Relaxed structures: Cu3NbS2Te2

In Cu3NbS2Te2, one S atom in 8 was replaced by O, P or Se. All runs used one cell of 32 atoms, in which the atoms and the lattice relaxed.

Cu3NbS2Te2 (Cmm2), relaxed in r2SCAN+rVV10:
{"group": "Cmm2", "cell": {"a": 7.918, "b": 8.197, "c": 5.638}, "sites": [["Cu", "2a", 0, 0, 0.0025], ["Cu", "4c", 0.25, 0.25, 0.5359], ["Nb", "2a", 0, 0, 0.5143], ["S", "4e", 0, 0.2293, 0.7537], ["Te", "4d", 0.2257, 0.5, 0.2485]]}

Cu3NbS2Te2 (Cmm2), relaxed in r2SCANh:
{"group": "Cmm2", "cell": {"a": 7.972, "b": 8.315, "c": 5.708}, "sites": [["Cu", "2a", 0, 0, 0.0026], ["Cu", "4c", 0.25, 0.25, 0.5346], ["Nb", "2a", 0, 0, 0.5151], ["S", "4e", 0, 0.225, 0.75], ["Te", "4d", 0.2287, 0.5, 0.2529]]}

Cu3NbS2Te2 (Cmm2), relaxed in HSE06:
{"group": "Cmm2", "cell": {"a": 8.006, "b": 8.416, "c": 5.77}, "sites": [["Cu", "2a", 0, 0, 0.003], ["Cu", "4c", 0.25, 0.25, 0.5332], ["Nb", "2a", 0, 0, 0.5158], ["S", "4e", 0, 0.2215, 0.7473], ["Te", "4d", 0.2301, 0.5, 0.2566]]}

O substituting for S in Cu3NbS2Te2 (Cmm2), 1 in 8, relaxed in r2SCAN:
32
Lattice="-7.9268 -0.0062 -5.716 7.9268 -0.0062 -5.716 0 -8.3046 -5.725" pbc="T T T"
S 0.001 -6.42 -15.75
Nb -0.013 -8.296 -14.398
Te -5.753 -8.278 -12.882
Te -2.174 -8.278 -12.882
Te 2.156 -8.303 -12.894
Te 5.771 -8.303 -12.894
Te -1.794 -4.16 -12.91
Te 1.791 -4.156 -12.861
Cu -3.963 -4.679 -11.694
Cu -0.002 -8.297 -11.461
S 3.963 -6.009 -10.052
S -0.001 -6.414 -10.034
S -3.963 -6.05 -9.963
S 3.963 -2.239 -10.046
S -0.033 -1.874 -10.015
O -3.963 -2.467 -9.548
Cu -5.957 -6.198 -8.767
Cu -1.97 -6.198 -8.767
Cu 1.988 -6.213 -8.812
Cu 5.939 -6.213 -8.812
Cu 1.977 -2.054 -8.805
Nb 0.013 -8.29 -8.682
Nb -3.963 -4.059 -8.683
Nb 3.963 -4.123 -8.712
Cu -1.973 -2.047 -8.705
Te 1.794 -4.153 -7.194
Te -1.791 -4.149 -7.145
Cu -3.963 -4.13 -5.766
Cu 0.002 -8.29 -5.745
S 0.033 -1.868 -4.299
Cu -1.977 -2.048 -3.089
Cu 1.973 -2.041 -2.989

O substituting for S in Cu3NbS2Te2 (Cmm2), 1 in 8, relaxed in PBEsol:
32
Lattice="-7.8048 0.003 -5.629 7.8048 0.003 -5.629 0 -8.1788 -5.6246" pbc="T T T"
S -0.003 -6.285 -15.514
Nb -0.018 -8.157 -14.161
Te 2.151 -8.163 -12.672
Te 5.654 -8.163 -12.672
Te -5.633 -8.138 -12.651
Te -2.172 -8.138 -12.651
Te -1.737 -4.071 -12.685
Te 1.736 -4.074 -12.648
Cu -3.902 -4.568 -11.478
Cu 0 -8.165 -11.268
S 0.003 -6.288 -9.885
S 3.902 -5.929 -9.906
S 3.902 -2.172 -9.909
S -0.04 -1.855 -9.88
S -3.902 -5.996 -9.814
O -3.902 -2.395 -9.426
Cu 1.961 -6.11 -8.664
Cu 5.844 -6.11 -8.664
Cu 1.941 -2.012 -8.675
Cu -5.867 -6.101 -8.626
Cu -1.938 -6.101 -8.626
Nb -3.902 -3.997 -8.555
Nb 3.902 -4.046 -8.566
Cu -1.962 -2.009 -8.581
Nb 0.018 -8.16 -8.532
Te 1.737 -4.074 -7.056
Te -1.736 -4.077 -7.019
Cu -3.902 -4.065 -5.668
Cu 0 -8.168 -5.639
S 0.04 -1.858 -4.251
Cu -1.941 -2.015 -3.046
Cu 1.962 -2.012 -2.952

O substituting for S in Cu3NbS2Te2 (Cmm2), 1 in 8, relaxed in r2SCAN+rVV10:
32
Lattice="-7.8837 0.0056 -5.647 7.8837 0.0056 -5.647 0 -8.2005 -5.6389" pbc="T T T"
S 0.003 -6.295 -15.554
Nb -0.015 -8.176 -14.204
Te -5.7 -8.161 -12.701
Te -2.184 -8.161 -12.701
Te 2.154 -8.183 -12.696
Te 5.73 -8.183 -12.696
Te -1.772 -4.075 -12.712
Te 1.769 -4.07 -12.688
Cu -3.942 -4.577 -11.507
Cu -0.013 -8.184 -11.309
S -0.003 -6.301 -9.907
S 3.942 -5.937 -9.928
S 3.942 -2.169 -9.926
S -0.031 -1.859 -9.912
S -3.942 -6.016 -9.836
O -3.942 -2.424 -9.476
Cu 1.977 -6.121 -8.69
Cu 5.907 -6.121 -8.69
Cu 1.962 -2.015 -8.694
Nb 0.015 -8.182 -8.557
Cu -5.924 -6.117 -8.643
Cu -1.96 -6.117 -8.643
Nb 3.942 -4.051 -8.584
Nb -3.942 -4.01 -8.58
Cu -1.986 -2.007 -8.637
Te 1.772 -4.081 -7.065
Te -1.769 -4.076 -7.041
Cu 0.013 -8.19 -5.662
Cu -3.942 -4.067 -5.689
S 0.031 -1.865 -4.265
Cu -1.962 -2.02 -3.047
Cu 1.986 -2.012 -2.99

O substituting for S in Cu3NbS2Te2 (Cmm2), 1 in 8, relaxed in r2SCANh:
32
Lattice="-7.9427 -0.0047 -5.7348 7.9427 -0.0047 -5.7348 0 -8.3277 -5.7416" pbc="T T T"
S 0.001 -6.447 -15.792
Nb -0.013 -8.315 -14.447
Te -1.809 -4.167 -12.962
Te -5.775 -8.299 -12.935
Te -2.167 -8.299 -12.935
Te 2.149 -8.322 -12.946
Te 5.794 -8.322 -12.946
Te 1.802 -4.166 -12.904
Cu -3.971 -4.68 -11.734
Cu -0.003 -8.318 -11.501
S -0.001 -6.443 -10.057
S 3.971 -6.01 -10.074
S 3.971 -2.257 -10.068
S -3.971 -6.047 -9.991
S -0.03 -1.864 -10.041
O -3.971 -2.506 -9.571
Cu -5.97 -6.213 -8.794
Cu -1.973 -6.213 -8.794
Cu 1.991 -6.229 -8.838
Cu 5.951 -6.229 -8.838
Cu 1.981 -2.057 -8.83
Nb 0.013 -8.311 -8.712
Nb -3.971 -4.076 -8.699
Nb 3.971 -4.133 -8.74
Cu -1.964 -2.053 -8.727
Te -1.802 -4.161 -7.17
Te 1.809 -4.163 -7.227
Cu 0.003 -8.313 -5.766
Cu -3.971 -4.14 -5.782
S 0.03 -1.859 -4.306
Cu -1.981 -2.052 -3.095
Cu 1.964 -2.049 -2.992

O substituting for S in Cu3NbS2Te2 (Cmm2), 1 in 8, relaxed in HSE06:
32
Lattice="-7.9896 -0.0139 -5.8153 7.9896 -0.0139 -5.8153 0 -8.441 -5.8354" pbc="T T T"
S 0.002 -6.578 -16.013
Nb -0.007 -8.436 -14.669
Te -5.832 -8.422 -13.152
Te -2.157 -8.422 -13.152
Te 2.151 -8.443 -13.17
Te 5.838 -8.443 -13.17
Te -1.832 -4.248 -13.19
Te 1.819 -4.25 -13.1
Cu -3.995 -4.757 -11.929
Cu 0.004 -8.434 -11.68
S -0.002 -6.564 -10.198
S 3.995 -6.075 -10.211
S 3.995 -2.333 -10.199
S -0.02 -1.867 -10.162
S -3.995 -6.082 -10.132
O -3.995 -2.603 -9.684
Cu 2.002 -6.324 -8.974
Cu 5.987 -6.324 -8.974
Nb 0.007 -8.422 -8.854
Cu -6.006 -6.298 -8.928
Cu -1.983 -6.298 -8.928
Nb 3.995 -4.206 -8.881
Cu 2 -2.093 -8.949
Nb -3.995 -4.143 -8.808
Cu -1.925 -2.103 -8.807
Te 1.832 -4.234 -7.374
Te -1.819 -4.237 -7.285
Cu -0.004 -8.42 -5.865
Cu -3.995 -4.199 -5.866
S 0.02 -1.853 -4.347
Cu -2 -2.079 -3.134
Cu 1.925 -2.089 -2.992

P substituting for S in Cu3NbS2Te2 (Cmm2), 1 in 8, relaxed in r2SCAN:
32
Lattice="-7.9595 -0.0074 -5.6997 7.9595 -0.0074 -5.6997 0 -8.2928 -5.7105" pbc="T T T"
S 0.008 -6.433 -15.686
Te -1.816 -4.163 -12.835
Te 1.801 -4.165 -12.832
Cu -0.003 -8.296 -11.416
S -0.008 -6.426 -9.986
S -3.98 -6.045 -9.996
S 3.98 -6.036 -9.989
P -3.98 -2.259 -10.013
S 3.98 -2.285 -9.986
S 0.004 -1.883 -9.976
Cu -5.962 -6.234 -8.752
Cu -1.997 -6.234 -8.752
Cu 1.985 -6.225 -8.762
Cu 5.974 -6.225 -8.762
Cu -2.02 -2.07 -8.792
Cu 1.995 -2.08 -8.749
Nb -3.98 -4.152 -8.646
Nb 3.98 -4.162 -8.641
Nb 0.007 -0.014 -8.625
Te -1.801 -4.158 -7.132
Te 1.816 -4.155 -7.135
Te -5.791 -0.018 -7.138
Te -2.169 -0.018 -7.138
Te 2.174 -0.016 -7.12
Te 5.785 -0.016 -7.12
Cu 0.003 -8.289 -5.716
Cu -3.98 -4.155 -5.717
Cu 3.98 -4.103 -5.703
S -0.004 -1.876 -4.277
Cu 2.02 -2.063 -3.093
Cu -1.995 -2.073 -3.05
Nb -0.007 -0.006 -2.925

P substituting for S in Cu3NbS2Te2 (Cmm2), 1 in 8, relaxed in PBEsol:
32
Lattice="-7.8368 -0.0122 -5.6166 7.8368 -0.0122 -5.6166 0 -8.1754 -5.6344" pbc="T T T"
S 0.011 -6.329 -15.481
Te -1.757 -4.116 -12.635
Te 1.743 -4.113 -12.633
Cu -0.006 -8.181 -11.251
S -0.011 -6.317 -9.864
S -3.918 -5.984 -9.87
S 3.918 -5.976 -9.868
P -3.918 -2.207 -9.899
S 3.918 -2.237 -9.861
S 0.009 -1.884 -9.849
Cu -1.978 -2.047 -8.665
Cu -5.868 -6.148 -8.629
Cu -1.969 -6.148 -8.629
Cu 1.953 -6.141 -8.645
Cu 5.884 -6.141 -8.645
Cu 1.968 -2.056 -8.624
Nb -3.918 -4.096 -8.52
Nb 3.918 -4.11 -8.515
Nb 0.011 -0.021 -8.494
Te -1.743 -4.101 -7.017
Te 1.757 -4.104 -7.018
Te -5.67 -0.027 -7.021
Te -2.167 -0.027 -7.021
Te 2.173 -0.026 -6.992
Te 5.664 -0.026 -6.992
Cu 0.006 -8.169 -5.634
Cu -3.918 -4.094 -5.634
Cu 3.918 -4.064 -5.626
S -0.009 -1.872 -4.233
Cu -1.968 -2.044 -3.008
Cu 1.978 -2.035 -3.049
Nb -0.011 -0.009 -2.877

P substituting for S in Cu3NbS2Te2 (Cmm2), 1 in 8, relaxed in r2SCAN+rVV10:
32
Lattice="-7.9192 -0.0088 -5.6455 7.9192 -0.0088 -5.6455 0 -8.1951 -5.6584" pbc="T T T"
S 0.006 -6.338 -15.552
Te -1.794 -4.117 -12.698
Te 1.779 -4.119 -12.695
Cu -0.001 -8.199 -11.311
S -0.006 -6.329 -9.906
S -3.96 -6 -9.917
S 3.96 -5.99 -9.908
P -3.96 -2.213 -9.931
S 3.96 -2.236 -9.904
S 0.004 -1.887 -9.894
Cu -5.933 -6.16 -8.677
Cu -1.986 -6.16 -8.677
Cu 1.976 -6.152 -8.685
Cu 5.944 -6.152 -8.685
Cu 1.986 -2.056 -8.671
Cu -2.007 -2.046 -8.709
Nb -3.96 -4.107 -8.562
Nb 3.96 -4.115 -8.556
Nb 0.007 -0.016 -8.539
Te 1.794 -4.109 -7.052
Te -5.749 -0.021 -7.052
Te -2.171 -0.021 -7.052
Te -1.779 -4.11 -7.05
Te 2.177 -0.017 -7.036
Te 5.742 -0.017 -7.036
Cu 0.001 -8.191 -5.666
Cu -3.96 -4.105 -5.666
Cu 3.96 -4.061 -5.654
S -0.004 -1.878 -4.248
Cu 2.007 -2.037 -3.064
Cu -1.986 -2.047 -3.026
Nb -0.007 -0.007 -2.894

P substituting for S in Cu3NbS2Te2 (Cmm2), 1 in 8, relaxed in HSE06:
32
Lattice="-8.002 -0.0091 -5.7785 8.002 -0.0091 -5.7785 0 -8.4041 -5.7917" pbc="T T T"
S 0.003 -6.563 -15.881
Te -1.848 -4.22 -13.041
Te 1.832 -4.227 -13.042
Cu 0.002 -8.408 -11.579
S -0.003 -6.554 -10.103
S -4.001 -6.093 -10.121
S 4.001 -6.078 -10.104
S 4.001 -2.358 -10.103
P -4.001 -2.338 -10.133
S -0.001 -1.871 -10.092
Cu -5.994 -6.319 -8.87
Cu -2.008 -6.319 -8.87
Cu 1.996 -6.307 -8.871
Cu 6.006 -6.307 -8.871
Cu -2.031 -2.094 -8.892
Cu 2.005 -2.109 -8.863
Nb -4.001 -4.213 -8.779
Nb 4.001 -4.219 -8.767
Nb 0.005 -0.017 -8.749
Te -1.832 -4.218 -7.263
Te 1.848 -4.211 -7.262
Te -5.845 -0.021 -7.258
Te -2.157 -0.021 -7.258
Te 2.164 -0.019 -7.249
Te 5.838 -0.019 -7.249
Cu -0.002 -8.399 -5.8
Cu -4.001 -4.209 -5.804
Cu 4.001 -4.168 -5.788
S 0.001 -1.862 -4.313
Cu -2.005 -2.1 -3.084
Cu 2.031 -2.085 -3.113
Nb -0.005 -0.008 -2.971

Se substituting for S in Cu3NbS2Te2 (Cmm2), 1 in 8, relaxed in r2SCAN:
32
Lattice="-7.9807 -0.0132 -5.7066 7.9807 -0.0132 -5.7066 0 -8.3125 -5.7259" pbc="T T T"
S 0.003 -6.453 -15.717
Nb 0.009 -8.328 -14.365
Te -1.817 -4.197 -12.873
Te 1.822 -4.192 -12.857
Cu -3.99 -4.245 -11.463
Cu 0.005 -8.319 -11.438
S -0.003 -6.44 -10.01
S -3.99 -6.054 -9.995
S 3.99 -6.057 -10.013
S 3.99 -2.294 -10.003
S 0.018 -1.896 -9.984
Cu 1.994 -6.251 -8.785
Cu 5.987 -6.251 -8.785
Cu -5.984 -6.242 -8.774
Cu -1.997 -6.242 -8.774
Cu 2.007 -2.092 -8.759
Nb -0.009 -8.315 -8.658
Nb -3.99 -4.165 -8.659
Nb 3.99 -4.179 -8.664
Cu -1.941 -2.1 -8.723
Te -1.822 -4.179 -7.15
Te 1.817 -4.183 -7.166
Te -5.82 -0.017 -7.135
Te -2.161 -0.017 -7.135
Te 2.177 -0.016 -7.138
Te 5.804 -0.016 -7.138
Cu -0.005 -8.306 -5.731
Cu -3.99 -4.162 -5.732
Se 3.99 -2.171 -4.378
S -0.018 -1.882 -4.278
Cu -2.007 -2.079 -3.052
Cu 1.941 -2.087 -3.016

Se substituting for S in Cu3NbS2Te2 (Cmm2), 1 in 8, relaxed in PBEsol:
32
Lattice="-7.8587 -0.0145 -5.6245 7.8587 -0.0145 -5.6245 0 -8.1948 -5.6457" pbc="T T T"
S 0.005 -6.343 -15.51
Nb 0.01 -8.212 -14.155
Te -1.759 -4.142 -12.673
Te 1.765 -4.137 -12.656
Cu 0.003 -8.202 -11.27
Cu -3.929 -4.188 -11.296
S -0.005 -6.328 -9.885
S -3.929 -5.992 -9.867
S 3.929 -5.994 -9.889
S 3.929 -2.242 -9.877
S 0.02 -1.891 -9.858
Cu -5.891 -6.155 -8.651
Cu -1.967 -6.155 -8.651
Cu 1.963 -6.164 -8.666
Cu 5.896 -6.164 -8.666
Cu -1.912 -2.073 -8.603
Cu 1.978 -2.064 -8.635
Nb -0.01 -8.197 -8.53
Nb -3.929 -4.105 -8.533
Nb 3.929 -4.122 -8.537
Te -1.765 -4.122 -7.032
Te 1.759 -4.127 -7.048
Te -5.699 -0.019 -7.018
Te -2.159 -0.019 -7.018
Te 2.174 -0.019 -7.015
Te 5.685 -0.019 -7.015
Cu -0.003 -8.188 -5.645
Cu -3.929 -4.102 -5.647
Se 3.929 -2.115 -4.341
S -0.02 -1.877 -4.233
Cu 1.912 -2.058 -2.979
Cu -1.978 -2.049 -3.01

Se substituting for S in Cu3NbS2Te2 (Cmm2), 1 in 8, relaxed in r2SCAN+rVV10:
32
Lattice="-7.9355 -0.011 -5.6517 7.9355 -0.011 -5.6517 0 -8.2169 -5.6679" pbc="T T T"
S 0.002 -6.352 -15.576
Nb 0.008 -8.229 -14.221
Te 2.178 -8.229 -12.723
Te 5.757 -8.229 -12.723
Te -1.793 -4.143 -12.731
Te 1.797 -4.142 -12.714
Cu -3.968 -4.192 -11.352
Cu 0.006 -8.222 -11.327
S -0.002 -6.341 -9.924
S -3.968 -6.005 -9.909
S 3.968 -6.008 -9.926
S 3.968 -2.243 -9.918
S 0.017 -1.894 -9.902
Cu -5.951 -6.168 -8.693
Cu -1.985 -6.168 -8.693
Cu 1.983 -6.178 -8.702
Cu 5.952 -6.178 -8.702
Cu 1.995 -2.065 -8.679
Nb -0.008 -8.218 -8.57
Nb -3.968 -4.115 -8.57
Nb 3.968 -4.128 -8.576
Cu -1.932 -2.076 -8.641
Te -1.797 -4.131 -7.062
Te 1.793 -4.132 -7.079
Te -5.772 -0.014 -7.05
Te -2.163 -0.014 -7.05
Cu -0.006 -8.211 -5.676
Cu -3.968 -4.114 -5.677
Se 3.968 -2.121 -4.346
S -0.017 -1.883 -4.25
Cu -1.995 -2.054 -3.027
Cu 1.932 -2.065 -2.99

Se substituting for S in Cu3NbS2Te2 (Cmm2), 1 in 8, relaxed in r2SCANh:
32
Lattice="-7.9922 -0.0136 -5.7212 7.9922 -0.0136 -5.7212 0 -8.3364 -5.7411" pbc="T T T"
S 0.003 -6.485 -15.749
Nb 0.009 -8.352 -14.403
Te -1.831 -4.21 -12.915
Te 1.835 -4.205 -12.899
Cu 0.005 -8.343 -11.47
Cu -3.996 -4.255 -11.495
S -0.003 -6.471 -10.027
S -3.996 -6.058 -10.012
S 3.996 -6.063 -10.03
S 3.996 -2.315 -10.021
S 0.018 -1.889 -10.001
Cu -5.992 -6.261 -8.794
Cu -2 -6.261 -8.794
Cu 1.997 -6.269 -8.805
Cu 5.996 -6.269 -8.805
Cu 2.01 -2.099 -8.778
Nb -0.009 -8.339 -8.682
Nb -3.996 -4.178 -8.683
Nb 3.996 -4.192 -8.688
Cu -1.946 -2.106 -8.744
Te -1.835 -4.191 -7.178
Te 1.831 -4.196 -7.194
Te -5.839 -0.018 -7.163
Te -2.154 -0.018 -7.163
Te 2.17 -0.017 -7.164
Te 5.822 -0.017 -7.164
Cu -0.005 -8.33 -5.749
Cu -3.996 -4.175 -5.75
Se 3.996 -2.19 -4.381
S -0.018 -1.875 -4.28
Cu -2.01 -2.085 -3.057
Cu 1.946 -2.092 -3.023

Se substituting for S in Cu3NbS2Te2 (Cmm2), 1 in 8, relaxed in HSE06:
32
Lattice="-8.0268 -0.0163 -5.7828 8.0268 -0.0163 -5.7828 0 -8.44 -5.8066" pbc="T T T"
S 0.006 -6.6 -15.905
Nb 0.011 -8.461 -14.564
Te -1.85 -4.268 -13.077
Te 1.855 -4.261 -13.062
Cu 0.004 -8.449 -11.599
Se -4.013 -2.265 -10.2
S -0.006 -6.584 -10.122
S -4.013 -6.106 -10.106
S 4.013 -6.111 -10.126
S 4.013 -2.377 -10.115
S 0.019 -1.886 -10.093
Cu -6.017 -6.341 -8.881
Cu -2.01 -6.341 -8.881
Cu 2.004 -6.349 -8.896
Cu 6.022 -6.349 -8.896
Cu 2.02 -2.128 -8.864
Nb -0.011 -8.444 -8.782
Nb -4.013 -4.232 -8.782
Nb 4.013 -4.247 -8.788
Cu -1.957 -2.133 -8.835
Te 1.85 -4.251 -7.294
Te -1.855 -4.245 -7.28
Te -5.875 -0.022 -7.263
Te -2.151 -0.022 -7.263
Te 2.168 -0.023 -7.259
Te 5.859 -0.023 -7.259
Cu -0.004 -8.433 -5.816
Cu 4.013 -4.293 -5.84
Cu -4.013 -4.227 -5.816
S -0.019 -1.869 -4.31
Cu -2.02 -2.112 -3.081
Cu 1.957 -2.117 -3.052
